Relaxed point defects in Cu2ZnSiS4 (Pc)

Each is one defect in a periodic cell, named by the atoms that it adds and removes. Nearby atoms may have rearranged, and its site needn't be the most stable one. Unless it was free, the lattice is the bulk crystal's, which may come from another functional.

S in place of one Si atom (Cu16S33Si7Zn8, charge +1, atomic moments summing to 0.8 μB), loosely relaxed in r2SCAN:
64
Lattice="-6.109 6.3676 7.373 6.109 6.3676 -7.373 -6.1145 6.3676 -7.3747" pbc="T T T"
S 0.78 11.835 -11.154
S -2.326 13.774 -11.044
S 0.751 8.448 -9.319
Cu -3.111 14.832 -9.28
Cu -3.088 8.46 -9.227
Cu 3.025 8.453 -9.223
S -2.346 10.627 -9.164
Zn -0.018 10.652 -9.24
S -2.278 7.256 -7.443
S 3.825 7.263 -7.429
Cu 0.002 7.359 -7.4
S -5.18 11.633 -7.374
Si -3.032 11.63 -7.394
S 0.926 11.614 -7.367
S -2.295 13.637 -7.43
Cu -6.106 13.726 -7.377
S -5.182 17.972 -7.37
S -5.358 8.501 -5.659
Zn -3.026 8.449 -5.603
Zn 3.026 8.434 -5.58
Cu -6.111 10.599 -5.569
S -2.31 10.67 -5.62
Zn -3.051 14.803 -5.568
S 0.691 8.474 -5.484
Cu -0.04 10.65 -5.536
S -5.394 14.837 -5.473
Cu -6.145 17.005 -5.522
S -6.087 7.454 -3.753
Cu -3.084 5.409 -3.7
Cu 2.983 5.353 -3.705
S 0.721 5.46 -3.745
S -2.137 7.5 -3.674
Si 0.014 7.48 -3.716
S -5.357 11.829 -3.744
Cu -3.072 11.766 -3.697
S 0.77 11.837 -3.745
S -8.242 13.842 -3.676
Si -6.103 13.833 -3.708
S -2.127 13.851 -3.678
S 0.752 2.085 -1.952
Zn -0.017 4.291 -1.877
S 0.733 8.451 -1.937
Zn -6.102 10.655 -1.863
Zn -0.009 10.675 -1.895
S -2.358 4.267 -1.801
Cu -3.067 8.464 -1.818
S -8.449 10.628 -1.796
S -2.34 10.648 -1.795
S -5.26 8.494 -1.729
Cu 0.008 0.979 -0.052
Si -3.038 5.248 -0.019
S -2.27 7.246 -0.036
Cu -6.112 7.371 0.004
Si -9.146 11.627 -0.031
S -5.18 11.639 0.019
Si -3.039 11.632 -0.02
S -2.302 4.274 1.745
S -2.315 10.637 1.743
Zn -3.064 8.418 1.808
Cu -6.16 10.646 1.826
S -8.432 10.664 1.752
S -5.399 8.475 1.903
Cu -3.053 5.384 3.668
Si -6.095 7.468 3.662

Cu in place of one S atom (Cu17S31Si8Zn8, charge -1), loosely relaxed in r2SCAN:
64
Lattice="-6.109 6.3676 7.373 6.109 6.3676 -7.373 -6.1145 6.3676 -7.3747" pbc="T T T"
Cu -2.082 13.681 -10.431
Cu -3.512 15.353 -9.764
S 0.778 8.42 -9.312
Cu -3.084 8.514 -9.273
Zn 0.079 10.654 -9.327
S -2.298 10.685 -9.237
Cu 3.074 8.407 -9.141
S -2.286 13.686 -7.671
Si -3.013 11.684 -7.464
S -2.303 7.35 -7.434
Cu -0.023 7.354 -7.389
S -5.157 11.609 -7.374
S 0.936 11.625 -7.391
S -5.169 18.037 -7.381
Cu -6.117 13.674 -7.328
S 3.768 7.367 -7.217
S -2.309 10.738 -5.673
Zn -2.991 14.826 -5.718
Zn -3.117 8.506 -5.571
Cu -6.14 10.589 -5.552
Cu -0.042 10.682 -5.556
Cu -6.099 17.015 -5.551
S 0.629 8.5 -5.497
S -5.342 14.832 -5.497
S -5.402 8.418 -5.412
Zn 2.931 8.464 -4.815
Cu 2.923 5.204 -3.774
S -5.129 5.344 -3.773
S -5.346 11.838 -3.767
S 0.776 11.887 -3.773
Cu -2.899 5.337 -3.711
S 0.697 5.517 -3.737
S -2.191 7.501 -3.695
Si -0.067 7.539 -3.735
Cu -3.068 11.848 -3.733
Si -6.055 13.849 -3.724
S -8.203 13.899 -3.711
S -2.121 13.936 -3.726
Si -6.079 7.288 -3.622
S 0.75 2.082 -1.937
Zn 0.003 4.299 -1.876
S -5.229 8.455 -1.917
S 0.522 8.504 -1.899
Zn -6.043 10.605 -1.897
Zn -0.021 10.777 -1.901
S -2.31 4.247 -1.761
Cu -2.995 8.555 -1.832
S -8.41 10.741 -1.821
S -2.342 10.761 -1.798
S -2.274 7.257 -0.057
Cu -6.096 7.375 -0.063
Si -9.136 11.706 -0.051
Cu -0.059 1.008 0.04
Si -3.023 5.243 0.003
S -5.168 11.653 -0.011
Si -3.02 11.752 -0.014
S -8.368 10.681 1.673
S -2.262 10.69 1.721
S -2.302 4.268 1.754
Zn -3.027 8.465 1.762
Cu -6.1 10.667 1.809
S -5.372 8.491 1.872
Cu -3.041 5.435 3.615
Si -6.083 7.52 3.642

Cu in place of one S atom (Cu17S31Si8Zn8, charge -3), relaxed in r2SCAN:
64
Lattice="-6.109 6.3676 7.373 6.109 6.3676 -7.373 -6.1145 6.3676 -7.3747" pbc="T T T"
Cu -3.022 11.728 -11.075
S 0.719 11.819 -11.011
S -2.149 13.846 -10.81
Cu 3.052 8.421 -9.393
Cu -3.163 8.22 -9.3
S 0.747 8.523 -9.324
S -2.536 10.377 -9.26
Zn -0.228 10.715 -9.096
Cu -2.988 14.901 -8.812
Si -3.162 11.504 -7.464
Cu -1.879 13.229 -7.536
S -2.275 7.308 -7.418
S 3.767 7.319 -7.415
Cu 0.025 7.419 -7.389
S -5.326 11.453 -7.39
S 0.083 12.144 -7.367
S -5.144 17.984 -7.356
Zn -2.714 14.939 -6.266
S -2.505 10.479 -5.603
Cu -0.222 10.672 -5.646
Zn -3.106 8.311 -5.49
S 0.721 8.541 -5.456
S -5.316 14.82 -5.518
Cu -6.072 16.985 -5.506
S -5.447 8.363 -5.435
Zn 3.084 8.453 -5.421
Cu -6.092 10.566 -5.449
S -2.127 13.881 -3.934
S 0.816 5.53 -3.753
S 0.736 11.805 -3.816
Si -6.049 13.902 -3.752
Si 0.048 7.513 -3.68
Cu -3.009 11.779 -3.725
S -5.29 11.9 -3.745
S -8.187 13.796 -3.749
Cu -3.115 5.392 -3.606
Si -6.115 7.455 -3.621
S -2.087 7.464 -3.602
Zn 0 4.215 -1.966
S -5.246 8.608 -2.02
S 0.694 1.951 -1.928
S -2.253 4.184 -1.879
S 0.795 8.433 -1.881
Zn 0.068 10.658 -1.893
Zn -6.118 10.769 -1.926
S -8.438 10.74 -1.802
S -2.29 10.679 -1.791
Cu -2.979 8.471 -1.745
S -2.336 7.095 -0.051
Cu -0.067 0.927 0.017
Si -3.321 4.973 -0.022
Cu -0.051 7.242 0.039
Cu -6.069 8.118 0.042
Si -9.101 11.684 -0.006
S -5.153 11.673 -0.005
Si -3.002 11.664 -0.025
Zn -2.941 8.391 1.709
S -2.259 10.674 1.722
S -2.21 4.212 1.843
Cu -6.16 10.736 1.815
S -8.418 10.804 1.799
S -5.247 8.631 2.056
Cu -3.09 5.359 3.617
Si -6.126 7.447 3.627

Cu in place of one S atom (Cu17S31Si8Zn8, charge -2, atomic moments summing to 0.5 μB), loosely relaxed in r2SCAN:
64
Lattice="-6.109 6.3676 7.373 6.109 6.3676 -7.373 -6.1145 6.3676 -7.3747" pbc="T T T"
S 0.884 11.806 -11.121
Cu -2.116 13.765 -10.126
Cu -3.572 15.614 -10.141
S 0.76 8.433 -9.32
Cu -3.086 8.472 -9.254
S -2.337 10.642 -9.271
Zn 0.034 10.681 -9.322
Cu 3.06 8.414 -9.158
S -2.249 13.648 -7.714
Si -3.001 11.645 -7.499
S -2.316 7.356 -7.389
Cu -0.036 7.362 -7.39
S -5.148 11.609 -7.381
S 0.949 11.629 -7.39
S -5.168 18.033 -7.366
Cu -6.164 7.381 -7.297
Cu -6.071 13.696 -7.348
S 3.77 7.35 -7.236
Zn -2.981 14.812 -5.773
S -2.298 10.723 -5.69
Cu -6.179 10.609 -5.57
Cu -0.023 10.655 -5.565
Zn -3.141 8.508 -5.53
S 0.637 8.469 -5.499
S -5.342 14.851 -5.488
Cu -6.12 17.037 -5.524
S -5.425 8.447 -5.373
Zn 2.999 7.962 -4.832
Cu 2.975 5.529 -3.869
Si -0.072 7.507 -3.751
S -5.342 11.836 -3.776
Cu -3.061 11.845 -3.76
S 0.777 11.886 -3.781
Cu -2.99 5.347 -3.708
S 0.67 5.482 -3.739
S -2.196 7.491 -3.674
S -8.212 13.85 -3.703
Si -6.061 13.843 -3.727
S -2.123 13.939 -3.748
Si -6.163 7.432 -3.503
S 0.736 2.068 -1.919
Zn -0.011 4.296 -1.877
S 0.594 8.497 -1.947
Zn -6.034 10.601 -1.891
Zn 0.022 10.759 -1.898
S -2.325 4.252 -1.788
S -5.133 8.498 -1.834
Cu -2.914 8.573 -1.801
S -8.386 10.745 -1.78
S -2.305 10.779 -1.813
Si -3 5.232 0.003
S -2.232 7.246 -0.049
Cu -6.068 7.378 -0.038
Si -9.132 11.719 -0.022
S -5.158 11.663 -0.01
Si -3.009 11.718 -0.012
S -2.334 4.198 1.715
S -8.392 10.68 1.703
S -2.287 10.665 1.727
Zn -3.018 8.446 1.767
Cu -6.12 10.665 1.795
S -5.366 8.496 1.888
Cu -3.032 5.341 3.589
Si -6.084 7.52 3.649

Cu in place of one Si atom (Cu17S32Si7Zn8, charge -3), loosely relaxed in r2SCAN:
64
Lattice="-6.109 6.3676 7.373 6.109 6.3676 -7.373 -6.1145 6.3676 -7.3747" pbc="T T T"
S 0.799 11.722 -11.151
S -2.24 13.846 -11.037
Zn 0.042 10.688 -9.367
S 0.746 8.408 -9.303
Cu -3.168 14.826 -9.273
Cu 3.02 8.45 -9.209
Cu -3.071 8.462 -9.22
S -2.335 10.638 -9.166
S -2.284 13.648 -7.453
S -2.282 7.251 -7.425
S 3.824 7.277 -7.403
Cu -6.107 7.362 -7.371
Cu -0.016 7.355 -7.38
Si -3.021 11.645 -7.411
S 0.925 11.605 -7.378
S -5.161 11.655 -7.395
S -5.185 17.977 -7.366
S -5.381 8.523 -5.596
Zn -3.173 8.459 -5.594
Cu -6.137 10.628 -5.578
S -2.299 10.686 -5.632
Zn -3.045 14.807 -5.604
Zn 3.026 8.397 -5.467
S 0.666 8.48 -5.476
Cu -0.033 10.665 -5.543
S -5.377 14.783 -5.482
Cu -6.137 16.971 -5.521
Cu -3.089 5.336 -3.696
Cu 3.001 5.43 -3.705
S 0.709 5.464 -3.736
Cu -6.098 7.476 -3.712
S -2.173 7.477 -3.684
Si -0.047 7.479 -3.714
S -5.377 11.802 -3.731
Cu -3.091 11.777 -3.711
S 0.774 11.85 -3.742
Si -6.07 13.808 -3.703
S -8.223 13.86 -3.69
S -2.114 13.868 -3.684
S 0.76 2.067 -1.944
Zn 0.005 4.285 -1.863
S 0.683 8.459 -1.935
Zn -0.002 10.686 -1.875
S -2.321 4.256 -1.766
S -5.32 8.466 -1.822
Cu -3.102 8.514 -1.828
Zn -6.075 10.542 -1.832
S -8.457 10.629 -1.799
S -2.325 10.678 -1.792
S -2.277 7.248 -0.064
Si -3.047 5.252 -0.007
Cu -0.011 7.343 -0.009
Cu -6.103 7.37 -0.025
Si -9.151 11.623 -0.048
S -5.165 11.663 0.027
Si -3.03 11.652 -0.012
S -2.31 4.29 1.747
S -8.394 10.649 1.713
S -2.303 10.651 1.742
Zn -3.036 8.443 1.769
Cu -6.124 10.632 1.815
S -5.378 8.457 1.902
Cu -3.043 5.393 3.67
Si -6.075 7.489 3.663

Cu in place of one Si atom (Cu17S32Si7Zn8, charge -2, atomic moments summing to 0.9 μB), loosely relaxed in r2SCAN:
64
Lattice="-6.109 6.3676 7.373 6.109 6.3676 -7.373 -6.1145 6.3676 -7.3747" pbc="T T T"
S 0.826 11.761 -11.131
S -2.254 13.876 -11.042
S 0.747 8.416 -9.305
Zn 0.048 10.686 -9.344
Cu -3.166 14.834 -9.256
Cu -3.072 8.469 -9.224
Cu 3.021 8.457 -9.215
S -2.326 10.642 -9.161
S -2.281 7.253 -7.434
Cu -0.01 7.342 -7.385
S 3.814 7.274 -7.412
Si -3.024 11.641 -7.401
S 0.925 11.601 -7.369
S -5.168 11.655 -7.384
S -2.291 13.645 -7.443
S -5.187 17.977 -7.365
S -5.382 8.502 -5.623
Zn -3.157 8.453 -5.605
Cu -6.137 10.616 -5.58
S -2.306 10.673 -5.627
Zn -3.041 14.811 -5.594
Zn 3.014 8.412 -5.493
S 0.664 8.475 -5.483
Cu -0.038 10.659 -5.538
S -5.379 14.803 -5.469
Cu -6.119 16.985 -5.497
Cu -3.066 5.352 -3.703
Cu 3.019 5.434 -3.69
S 0.724 5.472 -3.735
Cu -6.113 7.484 -3.738
S -2.166 7.481 -3.69
Si -0.036 7.481 -3.715
S -5.373 11.798 -3.734
Cu -3.086 11.774 -3.709
S 0.771 11.846 -3.74
Si -6.079 13.808 -3.698
S -8.227 13.856 -3.687
S -2.117 13.864 -3.682
S 0.761 2.074 -1.951
Zn 0.008 4.291 -1.866
S 0.683 8.457 -1.933
Zn -6.087 10.525 -1.85
Zn -0.009 10.68 -1.88
S -2.319 4.261 -1.767
S -5.335 8.414 -1.83
Cu -3.114 8.5 -1.844
S -8.458 10.626 -1.796
S -2.336 10.659 -1.792
S -2.28 7.255 -0.059
Cu -0.003 0.983 -0.025
Si -3.044 5.255 -0.008
Cu -6.106 7.36 0
Cu -0.005 7.353 -0.001
Si -9.15 11.627 -0.043
S -5.176 11.635 0.006
Si -3.036 11.646 -0.018
S -2.31 4.291 1.748
S -8.394 10.653 1.721
S -2.296 10.667 1.747
Zn -3.032 8.448 1.78
Cu -6.121 10.639 1.821
S -5.377 8.463 1.903
Cu -3.047 5.393 3.673
Si -6.079 7.485 3.662

Zn in place of one S atom (Cu16S31Si8Zn9, charge -2), relaxed in r2SCAN:
64
Lattice="-6.109 6.3676 7.373 6.109 6.3676 -7.373 -6.1145 6.3676 -7.3747" pbc="T T T"
Cu -3.044 11.773 -10.995
S 0.7 11.834 -11.028
S -2.167 13.906 -10.802
Cu 3.035 8.356 -9.398
Cu -3.193 8.328 -9.269
S 0.742 8.449 -9.308
S -2.432 10.457 -9.18
Zn -0.128 10.667 -9.156
Cu -3.118 15.078 -8.85
Zn -1.894 13.47 -7.56
S -2.318 7.345 -7.406
S 3.769 7.311 -7.421
Cu -0.025 7.365 -7.386
S -5.281 11.439 -7.363
Si -3.091 11.551 -7.379
S 0.931 11.69 -7.354
Cu -6.083 13.588 -7.351
S -5.163 17.996 -7.361
Zn -3.179 15.074 -6.374
S -2.381 10.515 -5.579
Cu -0.108 10.606 -5.604
Zn -3.138 8.369 -5.487
S 0.719 8.452 -5.465
Cu -6.16 10.585 -5.468
S -5.448 14.845 -5.481
Cu -6.128 17.031 -5.518
S -5.482 8.388 -5.449
Zn 3.061 8.391 -5.447
S -2.165 13.922 -3.983
S 0.708 11.818 -3.798
S 0.785 5.476 -3.716
Si 0.012 7.47 -3.688
Cu -3.037 11.821 -3.735
S -5.328 11.868 -3.75
S -8.247 13.821 -3.708
Si -6.103 13.868 -3.72
Cu -3.135 5.387 -3.635
S -2.125 7.443 -3.621
Si -6.126 7.479 -3.614
S 0.662 1.997 -1.982
S -5.208 8.568 -2.015
Zn -0.034 4.232 -1.911
S 0.742 8.43 -1.913
Zn -6.094 10.718 -1.895
Zn 0.033 10.661 -1.888
S -2.357 4.198 -1.805
Cu -2.956 8.499 -1.787
S -2.315 10.698 -1.786
S -8.417 10.811 -1.816
Cu -5.796 7.553 -0.07
Cu -0.057 0.941 -0.02
Si -3.045 5.158 -0.009
S -2.262 7.182 -0.03
S -5.176 11.638 0.02
Si -9.114 11.706 0.002
Si -3.033 11.661 -0.013
S -2.308 4.237 1.796
Zn -2.995 8.455 1.79
S -2.301 10.712 1.761
S -8.414 10.791 1.788
S -5.298 8.539 1.92
Cu -6.152 10.679 1.854
Cu -3.134 5.405 3.624
Si -6.165 7.462 3.572

Zn in place of one S atom (Cu16S31Si8Zn9, charge -4), relaxed in r2SCAN:
64
Lattice="-6.109 6.3676 7.373 6.109 6.3676 -7.373 -6.1145 6.3676 -7.3747" pbc="T T T"
S 0.704 11.746 -11.034
S -2.165 13.808 -11.03
Cu -3.162 14.82 -9.277
Cu -3.141 8.472 -9.216
Cu 2.972 8.515 -9.239
S -2.416 10.667 -9.204
Zn -0.075 10.672 -9.187
S 0.73 8.578 -9.143
S -2.11 7.165 -7.584
S 3.811 7.199 -7.549
S -5.191 11.73 -7.483
Si -3.042 11.645 -7.41
S -2.381 13.678 -7.413
S -5.175 18.102 -7.35
Cu 0.156 7.375 -7.274
Cu -5.982 7.602 -7.307
S 0.877 11.651 -7.313
Cu -6.17 13.78 -7.251
Zn -3.129 8.345 -5.89
Cu -6.43 10.781 -5.871
S -2.165 10.631 -5.782
Zn -3.198 14.831 -5.558
Cu -6.167 17.03 -5.551
Cu 0.084 10.561 -5.481
S 0.845 8.441 -5.384
S -5.465 14.853 -5.366
Zn -5.265 8.693 -5.262
S -5.121 10.766 -4.081
Cu -3.049 11.64 -3.871
Cu 2.982 5.406 -3.75
S 0.703 5.477 -3.774
S -2.147 7.514 -3.766
Cu -3.127 5.441 -3.677
Si -0.026 7.515 -3.728
S 0.706 11.865 -3.678
S -2.219 13.797 -3.693
S -8.296 13.984 -3.696
Cu -9.231 11.925 -3.598
Si -6.065 7.453 -3.534
Si -6.05 13.62 -3.489
S 0.695 2.124 -1.954
Zn -6.061 10.529 -2.045
Zn -0.043 4.328 -1.917
Cu -3.169 8.414 -1.918
S 0.686 8.451 -1.895
S -2.371 4.319 -1.766
S -8.471 10.604 -1.841
S -2.346 10.576 -1.822
Zn -0.025 10.667 -1.8
S -5.427 8.297 -1.63
S -2.33 7.328 -0.076
Si -9.134 11.63 -0.081
S -5.217 11.566 -0.104
Si -3.07 11.626 -0.103
Si -3.099 5.335 0
Cu -6.254 7.303 0.2
Zn -1.546 2.146 1.672
S -8.466 10.666 1.726
S -2.346 10.686 1.69
S -2.514 4.436 1.795
Zn -3.104 8.476 1.806
Cu -6.197 10.693 1.77
S -5.459 8.505 1.957
Si -6.173 7.486 3.69

Zn in place of one S atom (Cu16S31Si8Zn9, charge -1, atomic moments summing to 0.5 μB), relaxed in r2SCAN:
64
Lattice="-6.109 6.3676 7.373 6.109 6.3676 -7.373 -6.1145 6.3676 -7.3747" pbc="T T T"
Cu -3.056 11.778 -11.014
S 0.71 11.837 -11.05
S -2.172 13.905 -10.809
Cu 3.038 8.362 -9.379
Cu -3.182 8.332 -9.294
S 0.748 8.422 -9.323
S -2.4 10.453 -9.216
Zn -0.091 10.618 -9.215
Cu -3.133 15.078 -8.86
Zn -1.937 13.515 -7.519
S 3.773 7.308 -7.421
S -2.316 7.364 -7.418
Cu -0.027 7.36 -7.382
S -5.205 11.489 -7.371
Si -3.009 11.502 -7.403
S 0.926 11.605 -7.355
Cu -6.091 13.604 -7.354
S -5.17 18.005 -7.363
Zn -3.161 15.112 -6.281
S -2.361 10.517 -5.574
Cu -0.094 10.586 -5.562
Zn -3.123 8.367 -5.489
Zn 3.053 8.38 -5.457
Cu -6.163 10.602 -5.521
S -5.438 14.852 -5.498
Cu -6.141 17.034 -5.528
S -5.471 8.408 -5.449
S 0.717 8.433 -5.447
S -2.173 13.924 -3.963
S -5.335 11.847 -3.764
S 0.714 11.824 -3.783
S 0.772 5.466 -3.709
Si 0.015 7.46 -3.67
Cu -3.045 11.821 -3.73
S -8.231 13.82 -3.725
Si -6.088 13.849 -3.739
Cu -3.125 5.41 -3.62
Si -6.134 7.473 -3.641
S -2.121 7.464 -3.608
S 0.672 2.008 -1.978
S -5.281 8.541 -1.987
Zn -0.024 4.239 -1.884
S 0.734 8.435 -1.895
Zn -6.112 10.731 -1.891
Zn 0.013 10.666 -1.882
S -2.356 4.207 -1.795
Cu -3.02 8.498 -1.789
S -2.333 10.691 -1.79
S -8.436 10.812 -1.811
Cu -0.056 0.958 -0.017
Si -3.041 5.181 -0.013
S -2.275 7.196 -0.035
Cu -5.715 7.465 -0.049
S -5.184 11.632 0.021
Si -9.126 11.736 -0.005
Si -3.041 11.661 -0.017
S -2.317 4.238 1.778
Zn -3.006 8.465 1.794
S -2.309 10.71 1.757
S -8.426 10.826 1.789
S -5.332 8.53 1.92
Cu -6.164 10.681 1.852
Cu -3.125 5.411 3.618
Si -6.172 7.459 3.595

Zn in place of one S atom (Cu16S31Si8Zn9, charge -3, atomic moments summing to 0.7 μB), loosely relaxed in r2SCAN:
64
Lattice="-6.109 6.3676 7.373 6.109 6.3676 -7.373 -6.1145 6.3676 -7.3747" pbc="T T T"
S 0.703 11.78 -11.035
S -2.223 13.775 -11.013
S 0.68 8.258 -9.534
Cu 2.922 8.454 -9.289
Zn -0.029 10.458 -9.295
Cu -3.17 14.835 -9.262
Cu -3.178 8.513 -9.178
S -2.401 10.665 -9.18
S -2.141 7.203 -7.572
S 3.84 7.221 -7.566
Cu 0.132 7.359 -7.437
S 0.919 11.446 -7.364
Si -3.055 11.649 -7.393
S -2.366 13.663 -7.412
S -5.204 11.674 -7.333
Cu -5.767 7.676 -7.17
Zn -3.273 8.419 -5.975
S -2.185 10.607 -5.771
Zn -3.17 14.846 -5.574
S -5.465 15.076 -5.624
Cu -6.19 17.217 -5.574
S 0.827 8.397 -5.489
Cu 0.07 10.531 -5.459
Cu -6.268 11.656 -5.196
Zn -5.397 8.875 -5.148
Si -6.259 13.702 -4.085
Si -0.066 7.517 -3.815
S -2.204 7.555 -3.829
S -4.919 10.641 -3.777
Cu -2.899 11.619 -3.798
Cu 2.923 5.374 -3.7
Cu -3.126 5.465 -3.672
S 0.65 5.471 -3.727
S 0.733 11.849 -3.691
S -2.203 13.779 -3.723
S -8.408 14.052 -3.718
Cu -9.195 11.896 -3.645
Si -6.149 7.454 -3.472
S 0.678 8.451 -1.989
S 0.671 2.132 -1.948
Cu -3.175 8.372 -1.916
S -2.386 4.262 -1.782
Zn -0.057 4.347 -1.835
Zn -6.054 10.385 -1.841
S -8.444 10.613 -1.828
Zn 0.001 10.667 -1.798
S -2.305 10.535 -1.729
S -5.43 8.167 -1.558
S -2.335 7.267 -0.09
Si -9.117 11.644 -0.072
Si -3.047 11.637 -0.056
Si -3.062 5.255 0.004
Cu -0.04 7.399 -0.032
S -5.194 11.568 -0.035
S -11.262 11.8 -0.017
Cu -6.234 7.1 0.244
Zn -1.667 2.102 1.692
Zn -3.144 8.491 1.724
S -8.456 10.684 1.736
S -2.358 10.707 1.742
S -2.281 4.431 1.803
Cu -6.18 10.659 1.817
S -5.482 8.459 1.926
Si -6.156 7.472 3.688

Zn in place of one Si atom (Cu16S32Si7Zn9, charge -2), loosely relaxed in r2SCAN:
64
Lattice="-6.109 6.3676 7.373 6.109 6.3676 -7.373 -6.1145 6.3676 -7.3747" pbc="T T T"
S 0.807 11.685 -11.141
S -2.28 13.855 -11.044
S 0.747 8.408 -9.302
Zn 0.028 10.662 -9.326
Cu -3.077 8.461 -9.222
Cu 3.02 8.454 -9.215
S -2.336 10.636 -9.168
Cu -3.151 14.848 -9.24
S -2.285 7.256 -7.426
S 3.823 7.275 -7.411
Cu -0.017 7.353 -7.378
S -5.167 11.649 -7.391
Si -3.027 11.64 -7.41
S 0.924 11.605 -7.375
S -2.288 13.643 -7.447
S -5.188 17.974 -7.368
S -5.367 8.533 -5.615
Zn -3.132 8.458 -5.59
Cu -6.143 10.65 -5.569
S -2.302 10.681 -5.632
Zn -3.046 14.807 -5.595
Zn 3.025 8.424 -5.514
S 0.673 8.479 -5.477
Cu -0.036 10.661 -5.541
S -5.379 14.782 -5.484
Cu -6.143 16.958 -5.544
Cu -3.065 5.351 -3.696
Cu 3.009 5.403 -3.706
S 0.718 5.466 -3.738
Zn -6.1 7.466 -3.718
S -2.163 7.478 -3.687
Si -0.029 7.478 -3.713
S -5.365 11.812 -3.734
Cu -3.081 11.773 -3.708
S 0.771 11.846 -3.741
Si -6.078 13.815 -3.705
S -8.227 13.86 -3.688
S -2.117 13.864 -3.683
S 0.758 2.069 -1.945
Zn 0.005 4.286 -1.869
S 0.695 8.454 -1.934
Zn -0.005 10.676 -1.882
S -2.323 4.256 -1.769
S -5.322 8.489 -1.806
Cu -3.088 8.499 -1.84
S -8.452 10.641 -1.795
Zn -6.083 10.594 -1.845
S -2.33 10.669 -1.792
S -2.282 7.252 -0.062
Cu 0.002 0.982 -0.015
Si -3.046 5.255 -0.013
Cu -0.014 7.342 -0.012
Cu -6.111 7.357 -0.006
Si -9.154 11.627 -0.038
Si -3.032 11.647 -0.015
S -5.169 11.656 0.026
S -2.311 4.295 1.749
S -8.399 10.65 1.72
S -2.304 10.653 1.743
Zn -3.041 8.441 1.777
Cu -6.129 10.632 1.819
S -5.381 8.46 1.902
Cu -3.05 5.397 3.673
Si -6.08 7.484 3.663

Zn in place of one Si atom (Cu16S32Si7Zn9, charge -1, atomic moments summing to 0.9 μB), relaxed in r2SCAN:
64
Lattice="-6.109 6.3676 7.373 6.109 6.3676 -7.373 -6.1145 6.3676 -7.3747" pbc="T T T"
S 0.8 11.687 -11.145
S -2.281 13.851 -11.05
S 0.75 8.405 -9.301
Zn 0.031 10.654 -9.316
Cu -3.078 8.467 -9.223
Cu 3.024 8.46 -9.216
S -2.334 10.638 -9.161
Cu -3.14 14.841 -9.241
S -2.284 7.254 -7.436
Cu -0.012 7.346 -7.378
S 3.82 7.277 -7.413
Si -3.027 11.64 -7.399
S 0.922 11.609 -7.374
S -5.172 11.653 -7.387
S -2.287 13.643 -7.443
S -5.191 17.983 -7.367
S -5.36 8.531 -5.625
Zn -3.115 8.455 -5.6
Cu -6.14 10.644 -5.575
S -2.302 10.676 -5.627
Zn -3.034 14.808 -5.589
Zn 3.015 8.427 -5.52
S 0.668 8.48 -5.482
Cu -0.033 10.663 -5.54
S -5.373 14.784 -5.475
Cu -6.129 16.946 -5.542
Cu -3.078 5.364 -3.711
Cu 3.014 5.4 -3.698
S 0.716 5.468 -3.734
Zn -6.108 7.478 -3.734
S -2.162 7.479 -3.685
Si -0.025 7.481 -3.714
S -5.363 11.804 -3.738
Cu -3.077 11.773 -3.707
S 0.771 11.844 -3.741
Si -6.087 13.81 -3.698
S -8.233 13.86 -3.685
S -2.119 13.861 -3.679
S 0.756 2.074 -1.947
Zn -0.001 4.288 -1.868
S 0.696 8.454 -1.93
Zn -6.092 10.586 -1.853
Zn -0.012 10.678 -1.887
S -2.329 4.264 -1.776
S -5.323 8.473 -1.812
Cu -3.092 8.495 -1.844
S -8.458 10.632 -1.796
S -2.338 10.66 -1.79
S -2.282 7.256 -0.056
Cu 0.005 0.985 -0.018
Si -3.046 5.256 -0.014
Cu -0.006 7.348 -0.005
Cu -6.104 7.36 -0.002
Si -9.15 11.627 -0.035
S -5.178 11.644 0.018
Si -3.039 11.649 -0.017
S -8.396 10.655 1.728
S -2.298 10.664 1.747
S -2.313 4.294 1.751
Zn -3.043 8.443 1.784
Cu -6.122 10.634 1.824
S -5.382 8.461 1.902
Cu -3.049 5.4 3.675
Si -6.082 7.481 3.663

Si in place of one S atom (Cu16S31Si9Zn8, charge -2), relaxed in r2SCAN:
64
Lattice="-6.109 6.3676 7.373 6.109 6.3676 -7.373 -6.1145 6.3676 -7.3747" pbc="T T T"
S 0.745 11.804 -11.074
S -2.166 13.8 -11.009
S 0.743 8.462 -9.262
Zn -0.023 10.669 -9.258
Cu -3.094 8.433 -9.187
Cu 3.018 8.483 -9.234
Cu -3.101 14.835 -9.232
S -2.359 10.624 -9.139
S 3.783 7.232 -7.465
S -2.234 7.24 -7.425
Cu 0.028 7.297 -7.359
Si -3.032 11.637 -7.368
S 0.917 11.622 -7.365
S -5.172 11.68 -7.369
S -2.296 13.651 -7.425
S -5.17 17.956 -7.394
Si -5.477 8.58 -5.669
S -2.245 10.677 -5.639
Zn -3.071 14.821 -5.582
Zn -3.212 8.429 -5.536
S 0.768 8.432 -5.465
Zn 3.153 8.416 -5.54
Cu 0.012 10.61 -5.543
Cu -6.171 10.702 -5.492
S -5.404 14.859 -5.458
Cu -6.135 17.052 -5.531
Si -6.072 7.524 -3.829
Cu -3.089 5.404 -3.684
S 0.761 5.43 -3.726
Cu 3.043 5.361 -3.695
Si 0.031 7.447 -3.702
S -2.086 7.472 -3.696
Cu -3.052 11.758 -3.744
S 0.766 11.841 -3.747
S -5.338 11.888 -3.744
S -8.229 13.882 -3.673
Si -6.079 13.874 -3.675
S -2.124 13.866 -3.691
S 0.745 2.036 -1.965
Zn -6.097 10.583 -1.958
S -5.382 8.396 -1.911
Cu -3.115 8.446 -1.896
S 0.748 8.444 -1.939
Zn -0.004 10.659 -1.891
S -2.325 4.282 -1.774
Zn 0.022 4.257 -1.832
S -8.444 10.629 -1.809
S -2.343 10.621 -1.82
S -2.293 7.277 -0.073
Si -3.063 11.614 -0.057
Cu -0.04 0.943 -0.029
Si -3.054 5.275 -0.012
Cu -6.131 7.346 -0.017
Cu -0.012 7.374 0.009
Si -9.134 11.643 -0.047
S -5.2 11.557 -0.022
S -8.428 10.663 1.74
S -2.305 10.659 1.719
S -2.336 4.336 1.754
Zn -3.039 8.444 1.788
Cu -6.158 10.636 1.833
S -5.382 8.462 1.872
Si -6.085 7.481 3.638
Cu -3.057 5.418 3.685
